Relaxed surfaces of Cu2ZnSiTe3S (Cm)

Miller indices refer to the conventional cell with roughly a = 8.2 Å, b = 8.3 Å, c = 7.1 Å, beta = 124.7°. A slab's termination, or an adsorbate's site, needn't be the most stable one. Unless it was free, the lattice is the bulk crystal's, which may come from another functional.

A (010) slab with CO added as an adsorbate (1 C, 6 Cu, 1 O, 3 S, 3 Si, 9 Te and 3 Zn atoms), relaxed in r2SCAN with the first 14 atoms held:
26
Lattice="7.0079 0 0 -2.3674 6.7002 0 0 0 26.4876" pbc="T T F"
Te 2.567 0.756 5.698
Cu 0.481 0.43 6.88
Te 1.469 4.091 7.663
Si 1.211 6.653 7.778
S 5.68 0.747 7.979
Zn -0.768 2.994 8.361
Cu 6.975 0.015 9.695
Te 2.384 0.752 9.877
Cu 2.116 3.319 10.035
Te 4.609 4.153 10.007
Te 6.036 0.812 11.994
Si -1.012 3.377 11.994
S 1.1 4 11.994
Zn 1.185 6.42 11.994
Cu 2.114 3.33 13.964
Te 4.627 4.143 13.996
Te 2.368 0.768 14.061
Cu 6.948 0.023 14.329
Zn -0.702 2.977 15.604
Si 3.601 0.013 16.143
S 5.741 0.759 16.125
Te 1.491 4.145 16.338
Cu -2.057 6.314 17.243
Te 2.367 0.901 18.056
C 4.802 4.688 18.053
O 4.832 3.792 18.751

A (010) slab (6 Cu, 3 S, 3 Si, 9 Te and 3 Zn atoms), relaxed in r2SCAN with the first 14 atoms held:
24
Lattice="7.0079 0 0 -2.3674 6.7002 0 0 0 26.4876" pbc="T T F"
Te 2.567 0.756 5.698
Cu 0.481 0.43 6.88
Te 1.469 4.091 7.663
Si 1.211 6.653 7.778
S 5.68 0.747 7.979
Zn -0.768 2.994 8.361
Cu 6.975 0.015 9.695
Te 2.384 0.752 9.877
Cu 2.116 3.319 10.035
Te 4.609 4.153 10.007
Te 6.036 0.812 11.994
Si -1.012 3.377 11.994
S 1.1 4 11.994
Zn 1.185 6.42 11.994
Cu 2.118 3.318 13.949
Te 4.613 4.149 13.982
Te 2.385 0.75 14.115
Cu 6.977 0.014 14.287
Zn -0.764 2.999 15.634
S 5.685 0.748 16.005
Si 1.219 6.648 16.21
Te 1.478 4.088 16.325
Cu 0.5 0.41 17.075
Te 2.569 0.739 18.29

A (010) slab (6 Cu, 3 S, 3 Si, 9 Te and 3 Zn atoms), relaxed in HSE06+D4 with the first 14 atoms held:
24
Lattice="7.0079 0 0 -2.3674 6.7002 0 0 0 26.4876" pbc="T T F"
Te 2.567 0.756 5.698
Cu 0.481 0.43 6.88
Te 1.469 4.091 7.663
Si 1.211 6.653 7.778
S 5.68 0.747 7.979
Zn -0.768 2.994 8.361
Cu 6.975 0.015 9.695
Te 2.384 0.752 9.877
Cu 2.116 3.319 10.035
Te 4.609 4.153 10.007
Te 6.036 0.812 11.994
Si -1.012 3.377 11.994
S 1.1 4 11.994
Zn 1.185 6.42 11.994
Cu 2.146 3.303 13.932
Te 4.632 4.135 13.967
Te 2.39 0.743 14.083
Cu 4.612 6.692 14.256
Zn -0.745 3.012 15.624
S 5.681 0.758 15.973
Si 1.239 6.659 16.146
Te 1.504 4.118 16.304
Cu 0.462 0.408 17.127
Te 2.606 0.798 18.204

A (010) slab with CO added as an adsorbate (1 C, 6 Cu, 1 O, 3 S, 3 Si, 9 Te and 3 Zn atoms), relaxed in HSE06+D4 with the first 14 atoms held:
26
Lattice="7.0079 0 0 -2.3674 6.7002 0 0 0 26.4876" pbc="T T F"
Te 2.567 0.756 5.698
Cu 0.481 0.43 6.88
Te 1.469 4.091 7.663
Si 1.211 6.653 7.778
S 5.68 0.747 7.979
Zn -0.768 2.994 8.361
Cu 6.975 0.015 9.695
Te 2.384 0.752 9.877
Cu 2.116 3.319 10.035
Te 4.609 4.153 10.007
Te 6.036 0.812 11.994
Si -1.012 3.377 11.994
S 1.1 4 11.994
Zn 1.185 6.42 11.994
Cu 2.159 3.315 13.94
Te 2.362 0.758 14.025
Te 4.659 4.126 13.989
Cu 6.943 0 14.29
Zn -0.668 2.963 15.587
Si 3.604 0.013 16.079
S 5.712 0.758 16.086
Te 1.513 4.171 16.31
Cu -2.073 6.305 17.205
Te 2.355 0.917 17.969
C 4.783 4.641 18.012
O 4.831 3.727 18.669

A (010) slab (6 Cu, 3 S, 3 Si, 9 Te and 3 Zn atoms), relaxed in r2SCAN:
24
Lattice="7.0421 0 0 -2.4164 6.7263 0 0 0 26.5184" pbc="T T F"
Te 2.566 0.754 6.992
Cu 0.488 0.429 8.193
Te 1.448 4.113 8.948
Si 1.184 6.68 9.061
S 5.702 0.759 9.26
Zn -0.795 3.013 9.632
Cu 7.015 0.014 10.966
Te 2.392 0.755 11.152
Cu 2.118 3.326 11.307
Te 4.612 4.17 11.277
Te 6.057 0.82 13.259
Si -1.033 3.389 13.259
S 1.081 4.013 13.259
Zn 1.15 6.435 13.259
Cu 2.118 3.326 15.211
Te 4.612 4.17 15.242
Te 2.392 0.755 15.367
Cu 7.015 0.014 15.552
Zn -0.795 3.013 16.886
S 5.702 0.759 17.258
Si 1.184 6.68 17.457
Te 1.448 4.113 17.571
Cu 0.488 0.429 18.325
Te 2.566 0.754 19.527

A (221) slab (10 Cu, 5 S, 5 Si, 15 Te and 5 Zn atoms), relaxed in r2SCAN with the first 8 atoms held:
40
Lattice="5.8145 0 0 0.2961 16.3362 0 0 0 22.8262" pbc="T T F"
Cu 4.799 15.422 11.26
Te 2.966 1.157 11.398
Si 4.291 3.301 11.429
S 3.063 5.104 11.461
Cu 4.334 7.033 11.482
Te 2.997 9.243 11.481
Te 3.029 13.524 11.452
Zn 4.631 11.331 11.566
Te 2.796 1.268 7.037
S 3.106 9.426 7.145
Te 2.73 5.569 7.194
Te 2.941 13.506 7.266
Cu 3.813 3.413 7.822
Cu 4.009 11.299 7.894
Si 3.708 7.68 8.131
Zn 4.329 15.649 8.052
Cu 1.97 9.278 9.121
Cu 1.495 0.926 9.226
Te 0.261 11.326 9.323
Si 1.556 13.536 9.347
Te 5.762 3.066 9.369
Te 5.833 7.458 9.412
Zn 1.596 5.068 9.532
S 0.4 15.395 9.474
Zn 1.428 1.251 13.519
Te 5.767 3.411 13.527
Cu 1.979 5.2 13.532
Te 0.189 7.194 13.461
Si 1.377 9.449 13.478
S 0.243 11.336 13.477
Te 6.059 15.334 13.519
Cu 1.663 13.148 13.627
Cu 4.257 11.387 14.779
Cu 3.77 2.988 15.037
Zn 3.87 7.053 15.008
Si 4.067 15.523 14.963
S 2.855 0.997 15.461
Te 2.804 9.442 15.546
Te 3.126 13.414 15.785
Te 2.721 5.033 15.983

A (111) slab (8 Cu, 4 S, 4 Si, 12 Te and 4 Zn atoms), relaxed in r2SCAN with the first 11 atoms held:
32
Lattice="5.8145 0 0 -2.7172 10.4207 0 0 0 26.663" pbc="T T F"
S 3.147 9.609 11.211
Cu 1.32 1.075 11.614
Te -0.017 3.241 12.05
Zn 1.618 5.27 12.548
Te 0.016 7.443 12.87
Cu 1.786 9.341 13.058
Te 2.966 0.923 13.605
Si 4.291 3.019 14.06
S 3.063 4.78 14.449
Cu -1.481 6.666 14.851
Te 2.997 8.833 15.288
Te 5.612 0.5 7.181
S 0.109 4.287 7.863
Si 0.711 2.369 8.426
Te -0.113 8.176 8.661
Cu 1.051 5.958 8.941
Zn 1.683 9.972 9.284
Te 2.819 1.929 9.68
Cu 4.754 3.76 9.741
Te 3.084 5.719 10.369
Si -1.407 7.868 10.791
Zn 1.454 0.51 15.713
Te 0.018 2.711 16.093
Cu 2.002 4.488 16.502
Te 0.181 6.456 16.802
Si 1.378 8.673 17.239
S 2.993 0.132 17.546
Cu 3.897 2.202 17.609
Zn 3.865 6.077 18.319
Cu -1.34 9.637 18.599
Te 2.709 3.918 18.909
Te 2.664 8.245 19.393

A (221) slab (16 Cu, 8 S, 8 Si, 24 Te and 8 Zn atoms), relaxed in r2SCAN with the first 24 atoms held:
64
Lattice="5.8145 0 0 0.2961 16.3362 0 0 0 29.0213" pbc="T T F"
Si 4.291 3.301 11.429
S 3.063 5.104 11.461
Cu 4.334 7.033 11.482
Te 2.997 9.243 11.481
Te 3.029 13.524 11.452
Zn 4.631 11.331 11.566
Cu 1.702 5.208 13.325
Te 5.747 3.31 13.517
Te 0.165 7.279 13.463
Si 1.49 9.423 13.494
S 0.262 11.227 13.526
Cu 1.533 13.155 13.547
Te 6.01 15.365 13.546
Zn 1.534 1.117 13.631
Cu 4.715 11.33 15.39
Te 3.178 13.401 15.528
S 2.979 1.012 15.591
Cu 4.25 2.941 15.612
Te 2.913 5.151 15.611
Te 2.945 9.432 15.582
Si 4.503 15.546 15.559
Zn 4.547 7.239 15.696
Cu 1.618 1.116 17.455
Te 0.081 3.187 17.594
Te 2.788 1.267 7.054
Te 2.725 5.582 7.176
S 3.113 9.434 7.158
Te 2.928 13.512 7.258
Cu 3.79 3.424 7.823
Cu 4.007 11.316 7.9
Si 3.704 7.683 8.137
Zn 4.321 15.64 8.068
Cu 1.947 9.277 9.115
Cu 1.433 0.92 9.204
Te 0.26 11.331 9.328
Te 5.744 3.082 9.364
Te 5.835 7.445 9.417
Si 1.558 13.542 9.352
Zn 1.612 5.059 9.515
S 0.374 15.387 9.497
Cu 4.747 15.469 11.284
Te 2.896 1.177 11.371
Si 1.401 5.373 17.642
Te 5.927 11.25 17.646
S 0.145 7.166 17.692
Cu 1.464 9.044 17.698
Zn 1.72 13.347 17.73
Te 5.986 15.551 17.652
Te 3.135 9.239 19.636
S 3.189 13.354 19.642
Te 2.891 1.021 19.698
Zn 4.349 3.273 19.715
Te 2.888 5.444 19.727
Si 4.35 11.483 19.661
Cu 4.901 7.252 19.761
Cu 4.598 15.168 19.813
Cu 1.405 13.401 20.965
Si 0.896 1.214 21.144
Cu 0.883 5.025 21.229
Zn 1.003 9.099 21.198
S 5.791 3.025 21.641
Te 5.746 11.478 21.751
Te 6.078 15.436 21.96
Te 5.676 7.076 22.193
